Relaxed structures from a DFT study of Ti(OiPr)4 adsorbed on bare TiN(100)

They can include metastable forms and reference structures, such as a clean host or a free molecule. Learned potentials proposed many of the starting structures, and made any amorphous part.

A slab (C12H28N80O4Ti81), relaxed in r2SCAN+rVV10 with the first 80 atoms held:
205
Lattice="13.3585 0 0 0 13.3585 0 0 0 30" pbc="T T F"
N 0 0 5
N 6.679 0 5
Ti 4.676 0.668 5
Ti 11.355 0.668 5
N 2.672 1.336 5
N 9.351 1.336 5
Ti 0.668 2.004 5
Ti 7.347 2.004 5
N 5.343 2.672 5
N 12.023 2.672 5
Ti 3.34 3.34 5
Ti 10.019 3.34 5
N 1.336 4.008 5
N 8.015 4.008 5
Ti 6.011 4.676 5
Ti 12.691 4.676 5
N 4.008 5.343 5
N 10.687 5.343 5
Ti 2.004 6.011 5
Ti 8.683 6.011 5
N 0 6.679 5
N 6.679 6.679 5
Ti 4.676 7.347 5
Ti 11.355 7.347 5
N 2.672 8.015 5
N 9.351 8.015 5
Ti 0.668 8.683 5
Ti 7.347 8.683 5
N 5.343 9.351 5
N 12.023 9.351 5
Ti 3.34 10.019 5
Ti 10.019 10.019 5
N 1.336 10.687 5
N 8.015 10.687 5
Ti 6.011 11.355 5
Ti 12.691 11.355 5
N 4.008 12.023 5
N 10.687 12.023 5
Ti 2.004 12.691 5
Ti 8.683 12.691 5
Ti 0 0 7.112
Ti 6.679 0 7.112
N 4.676 0.668 7.112
N 11.355 0.668 7.112
Ti 2.672 1.336 7.112
Ti 9.351 1.336 7.112
N 0.668 2.004 7.112
N 7.347 2.004 7.112
Ti 5.343 2.672 7.112
Ti 12.023 2.672 7.112
N 3.34 3.34 7.112
N 10.019 3.34 7.112
Ti 1.336 4.008 7.112
Ti 8.015 4.008 7.112
N 6.011 4.676 7.112
N 12.691 4.676 7.112
Ti 4.008 5.343 7.112
Ti 10.687 5.343 7.112
N 2.004 6.011 7.112
N 8.683 6.011 7.112
Ti 0 6.679 7.112
Ti 6.679 6.679 7.112
N 4.676 7.347 7.112
N 11.355 7.347 7.112
Ti 2.672 8.015 7.112
Ti 9.351 8.015 7.112
N 0.668 8.683 7.112
N 7.347 8.683 7.112
Ti 5.343 9.351 7.112
Ti 12.023 9.351 7.112
N 3.34 10.019 7.112
N 10.019 10.019 7.112
Ti 1.336 10.687 7.112
Ti 8.015 10.687 7.112
N 6.011 11.355 7.112
N 12.691 11.355 7.112
Ti 4.008 12.023 7.112
Ti 10.687 12.023 7.112
N 2.004 12.691 7.112
N 8.683 12.691 7.112
N 6.676 0.001 9.238
Ti 4.655 0.672 9.233
Ti 11.381 0.68 9.219
N 9.356 1.334 9.236
Ti 7.347 2.004 9.215
N 5.339 2.674 9.238
Ti 3.313 3.328 9.221
Ti 10.039 3.333 9.229
N 8.019 4.007 9.239
Ti 12.706 4.649 9.221
Ti 6.008 4.677 9.215
N 4.006 5.341 9.238
N 10.69 5.34 9.238
Ti 1.997 5.991 9.229
Ti 8.676 6.016 9.218
N 6.678 6.68 9.236
N 13.356 6.674 9.237
Ti 11.353 7.341 9.216
Ti 4.681 7.355 9.217
N 2.672 8.014 9.236
N 9.351 8.013 9.236
Ti 0.668 8.682 9.211
Ti 7.347 8.684 9.219
N 5.343 9.354 9.237
N 12.022 9.353 9.236
Ti 3.342 10.03 9.219
Ti 10.014 10.011 9.216
N 1.337 10.691 9.235
N 8.015 10.687 9.236
Ti 6.013 11.352 9.223
Ti 12.697 11.375 9.229
N 4.004 12.027 9.234
N 10.689 12.025 9.239
Ti 1.991 12.718 9.221
Ti 8.688 12.69 9.215
N 0 0.003 9.264
N 2.668 1.338 9.261
N 12.027 2.67 9.257
N 1.336 4.004 9.263
Ti 0.669 2.004 9.403
Ti 9.334 1.327 11.223
Ti 5.362 2.684 11.225
Ti 8.016 4.01 11.227
Ti 4.03 5.353 11.222
Ti 10.681 5.357 11.224
Ti 6.681 6.681 11.23
Ti 13.345 6.698 11.223
Ti 2.674 8.017 11.222
Ti 9.351 8.015 11.23
Ti 12.019 9.35 11.222
Ti 5.343 9.352 11.231
Ti 1.345 10.665 11.219
Ti 8.014 10.686 11.23
Ti 4.01 12.009 11.233
Ti 10.667 12.014 11.222
Ti 6.681 13.357 11.224
N 11.33 0.647 11.346
N 3.367 3.36 11.347
N 12.676 4.704 11.345
N 2.012 12.665 11.327
N 4.704 0.663 11.365
Ti 2.74 1.32 11.401
N 0.67 2.007 11.427
N 7.348 2.004 11.39
Ti 11.965 2.675 11.386
N 9.994 3.344 11.364
Ti 1.355 4.085 11.404
N 6.017 4.681 11.389
N 2.015 6.041 11.359
N 8.682 6.015 11.39
N 4.68 7.351 11.39
N 11.35 7.351 11.387
N 0.667 8.682 11.388
N 7.347 8.683 11.389
N 3.341 10.015 11.387
N 10.014 10.016 11.389
N 12.68 11.326 11.366
N 6.014 11.351 11.391
N 8.678 12.685 11.388
Ti 13.339 13.282 11.409
Ti 0.661 2.031 13.338
O 0.075 0.115 13.496
O 2.56 1.379 13.475
O 12.114 2.642 13.48
O 1.3 3.922 13.517
H 10.703 4.104 13.643
H 4.302 12.443 13.553
H 2.051 6.485 13.675
H 12.607 10.939 13.746
H 5.233 1.333 13.861
H 9.634 1.879 13.898
H 2.558 12.157 13.881
H 3.232 4.313 14.055
C 11.178 3.342 14.283
C 3.476 12.604 14.26
H 11.573 13.146 14.286
C 3.277 0.735 14.516
C 2.214 4.474 14.453
C 12.629 12.947 14.537
C 1.976 5.968 14.63
C 4.605 1.44 14.75
C 12.842 11.449 14.68
C 10.08 2.4 14.751
H 4.455 2.503 14.946
H 0.526 11.24 14.936
H 0.98 6.147 15.044
H 12.638 4.71 15.051
H 3.768 12.098 15.183
H 9.287 2.954 15.258
H 2.713 6.388 15.319
H 2.673 0.816 15.433
H 10.476 1.649 15.437
C 11.843 4.071 15.434
H 12.205 11.046 15.472
H 5.134 0.999 15.598
H 12.875 1.381 15.739
H 2.163 2.692 15.702
C 12.974 0.296 15.841
C 2.096 3.776 15.802
H 11.112 4.691 15.957
H 0.642 0.059 16.131
H 12.268 3.373 16.16
H 1.147 4.027 16.277
H 2.901 4.093 16.467
H 12.309 13.344 16.65

A slab (C12H28N80O4Ti81), relaxed in r2SCAN+rVV10 with the first 80 atoms held:
205
Lattice="13.3585 0 0 0 13.3585 0 0 0 30" pbc="T T F"
N 0 0 5
N 6.679 0 5
Ti 4.676 0.668 5
Ti 11.355 0.668 5
N 2.672 1.336 5
N 9.351 1.336 5
Ti 0.668 2.004 5
Ti 7.347 2.004 5
N 5.343 2.672 5
N 12.023 2.672 5
Ti 3.34 3.34 5
Ti 10.019 3.34 5
N 1.336 4.008 5
N 8.015 4.008 5
Ti 6.011 4.676 5
Ti 12.691 4.676 5
N 4.008 5.343 5
N 10.687 5.343 5
Ti 2.004 6.011 5
Ti 8.683 6.011 5
N 0 6.679 5
N 6.679 6.679 5
Ti 4.676 7.347 5
Ti 11.355 7.347 5
N 2.672 8.015 5
N 9.351 8.015 5
Ti 0.668 8.683 5
Ti 7.347 8.683 5
N 5.343 9.351 5
N 12.023 9.351 5
Ti 3.34 10.019 5
Ti 10.019 10.019 5
N 1.336 10.687 5
N 8.015 10.687 5
Ti 6.011 11.355 5
Ti 12.691 11.355 5
N 4.008 12.023 5
N 10.687 12.023 5
Ti 2.004 12.691 5
Ti 8.683 12.691 5
Ti 0 0 7.112
Ti 6.679 0 7.112
N 4.676 0.668 7.112
N 11.355 0.668 7.112
Ti 2.672 1.336 7.112
Ti 9.351 1.336 7.112
N 0.668 2.004 7.112
N 7.347 2.004 7.112
Ti 5.343 2.672 7.112
Ti 12.023 2.672 7.112
N 3.34 3.34 7.112
N 10.019 3.34 7.112
Ti 1.336 4.008 7.112
Ti 8.015 4.008 7.112
N 6.011 4.676 7.112
N 12.691 4.676 7.112
Ti 4.008 5.343 7.112
Ti 10.687 5.343 7.112
N 2.004 6.011 7.112
N 8.683 6.011 7.112
Ti 0 6.679 7.112
Ti 6.679 6.679 7.112
N 4.676 7.347 7.112
N 11.355 7.347 7.112
Ti 2.672 8.015 7.112
Ti 9.351 8.015 7.112
N 0.668 8.683 7.112
N 7.347 8.683 7.112
Ti 5.343 9.351 7.112
Ti 12.023 9.351 7.112
N 3.34 10.019 7.112
N 10.019 10.019 7.112
Ti 1.336 10.687 7.112
Ti 8.015 10.687 7.112
N 6.011 11.355 7.112
N 12.691 11.355 7.112
Ti 4.008 12.023 7.112
Ti 10.687 12.023 7.112
N 2.004 12.691 7.112
N 8.683 12.691 7.112
N 6.677 0.001 9.238
Ti 4.654 0.671 9.232
Ti 11.381 0.683 9.219
N 9.356 1.335 9.235
Ti 7.349 2.004 9.211
N 5.339 2.672 9.236
Ti 3.313 3.329 9.218
Ti 10.039 3.334 9.227
N 8.017 4.008 9.235
Ti 12.704 4.649 9.222
Ti 6.003 4.679 9.218
N 4.005 5.34 9.234
N 10.69 5.341 9.238
Ti 2 5.99 9.232
Ti 8.676 6.016 9.218
N 6.677 6.68 9.236
N 13.357 6.673 9.238
Ti 11.354 7.343 9.216
Ti 4.678 7.35 9.223
N 2.672 8.013 9.238
N 9.351 8.014 9.236
Ti 0.667 8.681 9.214
Ti 7.347 8.684 9.22
N 5.343 9.352 9.237
N 12.024 9.354 9.24
Ti 3.342 10.027 9.219
Ti 10.015 10.012 9.219
N 1.337 10.69 9.238
N 8.017 10.687 9.236
Ti 6.016 11.352 9.221
Ti 12.696 11.375 9.233
N 4.005 12.025 9.234
N 10.691 12.025 9.235
Ti 1.992 12.714 9.216
Ti 8.691 12.689 9.217
N 0.001 0.003 9.259
N 2.669 1.337 9.256
N 12.028 2.672 9.266
N 1.335 4.003 9.264
Ti 0.67 2.002 9.405
Ti 6.681 -0.001 11.225
Ti 9.333 1.327 11.22
Ti 5.366 2.68 11.218
Ti 8.013 4.01 11.221
Ti 4.023 5.348 11.231
Ti 10.678 5.364 11.222
Ti 6.68 6.679 11.23
Ti 13.347 6.696 11.225
Ti 2.674 8.016 11.224
Ti 9.35 8.016 11.23
Ti 5.344 9.351 11.231
Ti 12.021 9.351 11.228
Ti 1.346 10.668 11.222
Ti 8.015 10.688 11.23
Ti 4.014 12.009 11.23
Ti 10.673 12.013 11.223
N 11.33 0.658 11.328
N 3.368 3.349 11.325
N 2.017 12.662 11.327
N 4.707 0.663 11.371
Ti 2.736 1.314 11.392
N 0.673 2 11.428
N 7.349 2.005 11.387
Ti 11.952 2.691 11.412
N 9.993 3.348 11.362
Ti 1.356 4.074 11.405
N 6.017 4.677 11.388
N 12.673 4.702 11.352
N 2.01 6.038 11.366
N 8.681 6.016 11.39
N 4.68 7.351 11.391
N 11.35 7.352 11.39
N 0.668 8.682 11.39
N 7.347 8.683 11.39
N 3.342 10.014 11.389
N 10.014 10.017 11.389
N 12.682 11.328 11.381
N 6.015 11.351 11.39
N 8.68 12.688 11.387
Ti 13.342 13.297 11.4
Ti 0.698 1.968 13.344
O 0.038 0.081 13.484
O 2.605 1.361 13.469
O 12.152 2.604 13.5
O 1.307 3.887 13.487
H 3.582 5.652 13.563
H 4.407 12.458 13.556
H 10.797 12.823 13.567
H 9.691 3.698 13.725
H 1.301 6.572 13.817
H 3.879 3.919 13.917
H 12.928 11.527 13.977
H 4.534 1.367 14.126
H 11.983 4.512 14.212
H 2.745 12.289 14.179
C 3.418 4.837 14.282
C 3.567 0.918 14.406
C 12.791 12.535 14.395
C 3.716 12.755 14.354
C 11.696 3.491 14.508
C 1.925 4.636 14.522
C 11.3 12.797 14.538
C 10.183 3.421 14.657
C 1.214 5.966 14.724
H 9.875 2.404 14.916
H 11.125 0.415 14.993
H 0.158 5.818 14.95
H 3.915 5.144 15.206
H 10.832 12.025 15.154
H 4.141 12.363 15.281
H 9.85 4.096 15.448
H 1.826 4.059 15.454
H 1.671 6.521 15.547
H 0.095 3.091 15.737
H 1.174 12.359 15.674
C 3.204 1.404 15.801
H 3.162 2.493 15.826
C 12.364 3.147 15.834
C 0.114 12.596 15.753
H 2.235 1.005 16.109
H 0.009 0.235 16.188
H 11.999 2.185 16.202
H 13.012 11.882 16.44
H 3.949 1.078 16.53
H 12.15 3.905 16.591

The free adsorbate (C12H28O4Ti), relaxed in r2SCAN+rVV10:
45
C12H28O4Ti
Ti -0.06 0.076 -0.681
C -0.838 -3.552 1.123
C -1.395 -2.14 1.063
C -1.275 -1.414 2.393
O -0.715 -1.425 0.057
H -0.924 -4.037 0.15
H 0.217 -3.525 1.404
H -1.379 -4.149 1.859
H -2.455 -2.186 0.774
H -0.228 -1.367 2.7
H -1.649 -0.393 2.31
H -1.842 -1.934 3.167
C 2.15 -2.526 -1.945
C 2.567 -1.219 -1.293
C 3.847 -0.656 -1.886
O 1.537 -0.256 -1.458
H 1.22 -2.889 -1.505
H 1.992 -2.372 -3.014
H 2.92 -3.288 -1.81
H 2.719 -1.389 -0.216
H 4.11 0.287 -1.405
H 4.673 -1.357 -1.755
H 3.711 -0.471 -2.953
C 1.634 1.488 2.52
C 1.176 2.115 1.213
C 0.61 3.51 1.408
O 0.183 1.296 0.626
H 2.413 2.093 2.987
H 0.792 1.409 3.211
H 2.031 0.486 2.346
H 2.031 2.166 0.523
H -0.245 3.474 2.086
H 0.278 3.923 0.455
H 1.363 4.177 1.832
C -2.51 2.703 -1.449
C -2.52 1.269 -1.953
C -3.47 0.388 -1.155
O -1.211 0.74 -1.912
H -3.505 3.148 -1.522
H -1.815 3.306 -2.034
H -2.192 2.729 -0.404
H -2.83 1.261 -3.006
H -3.419 -0.643 -1.505
H -3.198 0.406 -0.095
H -4.499 0.74 -1.249

A slab (C12H28N80O4Ti81), relaxed in rev-vdW-DF2 with the first 80 atoms held:
205
Lattice="13.3772 0 0 0 13.3772 0 0 0 30.042" pbc="T T F"
N 0 0 5.007
N 6.688 0 5.007
Ti 4.683 0.669 5.007
Ti 11.371 0.669 5.007
N 2.676 1.338 5.007
N 9.364 1.338 5.007
Ti 0.669 2.007 5.007
Ti 7.357 2.007 5.007
N 5.351 2.676 5.007
N 12.04 2.676 5.007
Ti 3.345 3.345 5.007
Ti 10.033 3.345 5.007
N 1.338 4.014 5.007
N 8.026 4.014 5.007
Ti 6.019 4.683 5.007
Ti 12.709 4.683 5.007
N 4.014 5.351 5.007
N 10.702 5.351 5.007
Ti 2.007 6.019 5.007
Ti 8.695 6.019 5.007
N 0 6.688 5.007
N 6.688 6.688 5.007
Ti 4.683 7.357 5.007
Ti 11.371 7.357 5.007
N 2.676 8.026 5.007
N 9.364 8.026 5.007
Ti 0.669 8.695 5.007
Ti 7.357 8.695 5.007
N 5.351 9.364 5.007
N 12.04 9.364 5.007
Ti 3.345 10.033 5.007
Ti 10.033 10.033 5.007
N 1.338 10.702 5.007
N 8.026 10.702 5.007
Ti 6.019 11.371 5.007
Ti 12.709 11.371 5.007
N 4.014 12.04 5.007
N 10.702 12.04 5.007
Ti 2.007 12.709 5.007
Ti 8.695 12.709 5.007
Ti 0 0 7.122
Ti 6.688 0 7.122
N 4.683 0.669 7.122
N 11.371 0.669 7.122
Ti 2.676 1.338 7.122
Ti 9.364 1.338 7.122
N 0.669 2.007 7.122
N 7.357 2.007 7.122
Ti 5.351 2.676 7.122
Ti 12.04 2.676 7.122
N 3.345 3.345 7.122
N 10.033 3.345 7.122
Ti 1.338 4.014 7.122
Ti 8.026 4.014 7.122
N 6.019 4.683 7.122
N 12.709 4.683 7.122
Ti 4.014 5.351 7.122
Ti 10.702 5.351 7.122
N 2.007 6.019 7.122
N 8.695 6.019 7.122
Ti 0 6.688 7.122
Ti 6.688 6.688 7.122
N 4.683 7.357 7.122
N 11.371 7.357 7.122
Ti 2.676 8.026 7.122
Ti 9.364 8.026 7.122
N 0.669 8.695 7.122
N 7.357 8.695 7.122
Ti 5.351 9.364 7.122
Ti 12.04 9.364 7.122
N 3.345 10.033 7.122
N 10.033 10.033 7.122
Ti 1.338 10.702 7.122
Ti 8.026 10.702 7.122
N 6.019 11.371 7.122
N 12.709 11.371 7.122
Ti 4.014 12.04 7.122
Ti 10.702 12.04 7.122
N 2.007 12.709 7.122
N 8.695 12.709 7.122
Ti 4.662 0.674 9.242
Ti 11.399 0.681 9.233
N 9.369 1.335 9.249
Ti 7.358 2.007 9.225
Ti 3.317 3.332 9.235
Ti 10.053 3.337 9.239
Ti 6.017 4.684 9.224
Ti 12.724 4.654 9.234
Ti 2 6 9.238
Ti 8.689 6.024 9.227
Ti 4.687 7.365 9.226
Ti 11.369 7.352 9.225
N 2.676 8.025 9.248
N 9.364 8.024 9.25
Ti 0.669 8.694 9.221
Ti 7.358 8.696 9.229
N 12.039 9.366 9.249
Ti 3.347 10.042 9.227
Ti 10.028 10.026 9.225
N 1.339 10.706 9.247
Ti 6.022 11.368 9.231
Ti 12.714 11.391 9.239
N 4.01 12.043 9.246
Ti 1.993 12.737 9.234
Ti 8.699 12.707 9.224
N 0.001 0.003 9.277
N 6.686 0.001 9.25
N 2.672 1.34 9.274
N 5.346 2.678 9.251
N 12.044 2.674 9.269
N 1.338 4.01 9.276
N 8.03 4.013 9.252
N 4.012 5.349 9.251
N 10.705 5.348 9.251
N 6.688 6.69 9.25
N 13.375 6.684 9.25
N 5.351 9.367 9.251
N 8.027 10.702 9.251
N 10.703 12.042 9.252
Ti 0.67 2.006 9.411
Ti 9.348 1.328 11.237
Ti 5.37 2.689 11.239
Ti 8.027 4.016 11.241
Ti 4.037 5.361 11.236
Ti 10.695 5.366 11.238
Ti 6.69 6.691 11.245
Ti 13.363 6.708 11.238
Ti 2.679 8.028 11.235
Ti 9.363 8.026 11.245
Ti 5.351 9.364 11.246
Ti 12.036 9.363 11.236
Ti 1.348 10.68 11.232
Ti 8.025 10.7 11.246
Ti 4.017 12.025 11.244
Ti 10.68 12.031 11.237
Ti 6.69 13.375 11.238
N 2.016 12.682 11.346
N 11.345 0.648 11.365
N 4.711 0.663 11.382
Ti 2.747 1.32 11.415
N 0.671 2.01 11.444
N 7.359 2.007 11.403
Ti 11.98 2.68 11.399
N 10.009 3.349 11.381
N 3.373 3.365 11.365
Ti 1.359 4.093 11.418
N 6.026 4.688 11.403
N 12.693 4.712 11.363
N 2.018 6.05 11.375
N 8.694 6.024 11.403
N 4.687 7.361 11.403
N 11.366 7.361 11.4
N 0.668 8.695 11.401
N 7.357 8.695 11.403
N 3.346 10.029 11.4
N 10.027 10.03 11.403
N 12.698 11.342 11.384
N 6.022 11.367 11.404
N 8.691 12.703 11.402
Ti 13.357 13.3 11.424
Ti 0.66 2.036 13.359
O 0.072 0.117 13.526
O 2.565 1.376 13.496
O 12.13 2.654 13.504
O 1.307 3.93 13.547
H 4.295 12.434 13.588
H 10.705 4.118 13.673
H 2.072 6.507 13.682
H 12.676 10.93 13.768
H 5.26 1.308 13.892
H 9.632 1.883 13.933
H 2.539 12.161 13.93
H 3.251 4.324 14.088
C 11.188 3.352 14.317
C 3.468 12.61 14.303
H 11.593 13.125 14.335
C 3.282 0.731 14.548
C 2.225 4.493 14.485
C 1.992 5.994 14.648
C 12.662 12.944 14.579
C 12.901 11.443 14.712
C 4.62 1.429 14.781
C 10.091 2.404 14.789
H 4.482 2.502 14.97
H 0.576 11.246 14.975
H 12.636 4.756 15.083
H 0.989 6.185 15.063
H 3.763 12.105 15.236
H 9.296 2.962 15.308
H 2.736 6.421 15.338
H 2.673 0.826 15.471
H 10.491 1.643 15.477
C 11.855 4.089 15.469
H 12.262 11.022 15.504
H 5.144 0.986 15.643
H 12.884 1.364 15.8
H 2.165 2.715 15.762
C 2.109 3.808 15.848
C 13 0.273 15.891
H 11.109 4.694 16.008
H 0.66 0.048 16.186
H 12.306 3.391 16.191
H 1.162 4.075 16.336
H 2.932 4.128 16.506
H 12.335 13.318 16.702

A slab (C12H28N80O4Ti81), relaxed in vdW-DF2 with the first 80 atoms held:
205
Lattice="13.6898 0 0 0 13.6898 0 0 0 30.744" pbc="T T F"
N 0 0 5.124
N 6.845 0 5.124
Ti 4.792 0.685 5.124
Ti 11.637 0.685 5.124
N 2.738 1.369 5.124
N 9.583 1.369 5.124
Ti 0.685 2.054 5.124
Ti 7.529 2.054 5.124
N 5.476 2.738 5.124
N 12.321 2.738 5.124
Ti 3.423 3.423 5.124
Ti 10.268 3.423 5.124
N 1.369 4.107 5.124
N 8.214 4.107 5.124
Ti 6.16 4.792 5.124
Ti 13.006 4.792 5.124
N 4.107 5.476 5.124
N 10.952 5.476 5.124
Ti 2.054 6.16 5.124
Ti 8.898 6.16 5.124
N 0 6.845 5.124
N 6.845 6.845 5.124
Ti 4.792 7.529 5.124
Ti 11.637 7.529 5.124
N 2.738 8.214 5.124
N 9.583 8.214 5.124
Ti 0.685 8.898 5.124
Ti 7.529 8.898 5.124
N 5.476 9.583 5.124
N 12.321 9.583 5.124
Ti 3.423 10.268 5.124
Ti 10.268 10.268 5.124
N 1.369 10.952 5.124
N 8.214 10.952 5.124
Ti 6.16 11.637 5.124
Ti 13.006 11.637 5.124
N 4.107 12.321 5.124
N 10.952 12.321 5.124
Ti 2.054 13.006 5.124
Ti 8.898 13.006 5.124
Ti 0 0 7.288
Ti 6.845 0 7.288
N 4.792 0.685 7.288
N 11.637 0.685 7.288
Ti 2.738 1.369 7.288
Ti 9.583 1.369 7.288
N 0.685 2.054 7.288
N 7.529 2.054 7.288
Ti 5.476 2.738 7.288
Ti 12.321 2.738 7.288
N 3.423 3.423 7.288
N 10.268 3.423 7.288
Ti 1.369 4.107 7.288
Ti 8.214 4.107 7.288
N 6.16 4.792 7.288
N 13.006 4.792 7.288
Ti 4.107 5.476 7.288
Ti 10.952 5.476 7.288
N 2.054 6.16 7.288
N 8.898 6.16 7.288
Ti 0 6.845 7.288
Ti 6.845 6.845 7.288
N 4.792 7.529 7.288
N 11.637 7.529 7.288
Ti 2.738 8.214 7.288
Ti 9.583 8.214 7.288
N 0.685 8.898 7.288
N 7.529 8.898 7.288
Ti 5.476 9.583 7.288
Ti 12.321 9.583 7.288
N 3.423 10.268 7.288
N 10.268 10.268 7.288
Ti 1.369 10.952 7.288
Ti 8.214 10.952 7.288
N 6.16 11.637 7.288
N 13.006 11.637 7.288
Ti 4.107 12.321 7.288
Ti 10.952 12.321 7.288
N 2.054 13.006 7.288
N 8.898 13.006 7.288
Ti 7.529 2.054 9.435
Ti 6.158 4.793 9.438
Ti 8.89 6.167 9.442
Ti 4.799 7.539 9.441
Ti 11.634 7.524 9.439
Ti 0.685 8.898 9.432
Ti 7.53 8.899 9.446
Ti 3.426 10.276 9.441
Ti 10.261 10.258 9.44
Ti 6.166 11.631 9.445
Ti 8.902 13.004 9.438
N 0.001 0.006 9.51
N 6.841 0 9.476
Ti 4.765 0.691 9.465
Ti 11.678 0.704 9.46
N 2.732 1.371 9.508
N 9.588 1.367 9.476
N 5.471 2.741 9.478
N 12.327 2.736 9.502
Ti 3.38 3.402 9.464
Ti 10.294 3.415 9.462
N 1.369 4.101 9.509
N 8.219 4.107 9.479
Ti 13.03 4.75 9.463
N 4.107 5.473 9.478
N 10.956 5.474 9.478
Ti 2.046 6.134 9.462
N 6.844 6.846 9.476
N 13.687 6.84 9.477
N 2.739 8.211 9.474
N 9.583 8.212 9.476
N 5.476 9.585 9.476
N 12.32 9.586 9.475
N 1.371 10.956 9.475
N 8.214 10.952 9.477
Ti 13.013 11.663 9.462
N 4.103 12.324 9.472
N 10.953 12.324 9.479
Ti 2.031 13.048 9.465
Ti 0.685 2.054 9.689
Ti 9.554 1.352 11.504
Ti 5.506 2.76 11.506
Ti 8.222 4.11 11.509
Ti 4.144 5.485 11.503
Ti 10.945 5.503 11.504
Ti 6.85 6.846 11.515
Ti 13.666 6.877 11.504
Ti 2.741 8.207 11.502
Ti 9.584 8.217 11.515
Ti 5.475 9.579 11.515
Ti 12.318 9.59 11.503
Ti 1.39 10.919 11.5
Ti 8.21 10.951 11.516
Ti 4.114 12.293 11.506
Ti 10.917 12.312 11.504
Ti 6.84 13.688 11.505
N 4.824 0.676 11.647
N 11.604 0.662 11.623
N 3.458 3.444 11.627
N 10.239 3.43 11.645
N 12.99 4.829 11.621
N 2.067 6.195 11.641
N 12.993 11.603 11.648
N 2.066 12.971 11.61
Ti 2.841 1.344 11.72
N 7.531 2.054 11.655
Ti 12.23 2.749 11.702
Ti 1.395 4.219 11.723
N 6.169 4.797 11.657
N 8.9 6.167 11.656
N 4.8 7.531 11.656
N 11.631 7.537 11.655
N 0.684 8.898 11.653
N 7.529 8.898 11.656
N 3.426 10.26 11.655
N 10.259 10.266 11.656
N 6.161 11.629 11.657
N 8.89 13 11.656
Ti 13.659 13.578 11.73
N 0.684 2.058 11.75
Ti 0.668 2.082 13.689
O 2.614 1.407 13.828
O 12.407 2.709 13.831
O 0.067 0.123 13.865
O 1.328 4.014 13.885
H 4.296 12.761 14.008
H 10.894 4.079 14.086
H 2.053 6.641 14.06
H 12.949 11.219 14.134
H 5.335 1.36 14.295
H 9.968 1.764 14.345
H 2.585 12.504 14.449
H 3.242 4.485 14.505
C 11.429 3.342 14.7
C 3.519 12.973 14.753
H 11.938 13.417 14.764
C 3.334 0.802 14.934
C 2.211 4.622 14.868
C 1.919 6.126 15.009
C 13.004 13.233 14.961
C 13.243 11.717 15.056
C 4.678 1.52 15.154
C 10.397 2.312 15.189
H 0.611 11.507 15.244
H 4.531 2.594 15.284
H 0.891 6.284 15.349
H 12.804 4.828 15.468
H 9.58 2.817 15.713
H 2.597 6.571 15.744
H 3.854 12.524 15.693
H 2.718 0.942 15.832
H 10.85 1.588 15.87
C 12.094 4.098 15.856
H 12.658 11.297 15.88
H 5.177 1.127 16.045
H 13.286 1.315 16.22
H 2.16 2.853 16.168
C 2.079 3.937 16.243
C 13.397 0.229 16.283
H 11.334 4.626 16.439
H 12.621 3.417 16.53
H 0.744 13.685 16.54
H 1.124 4.184 16.709
H 2.878 4.28 16.907
H 12.757 13.574 17.101
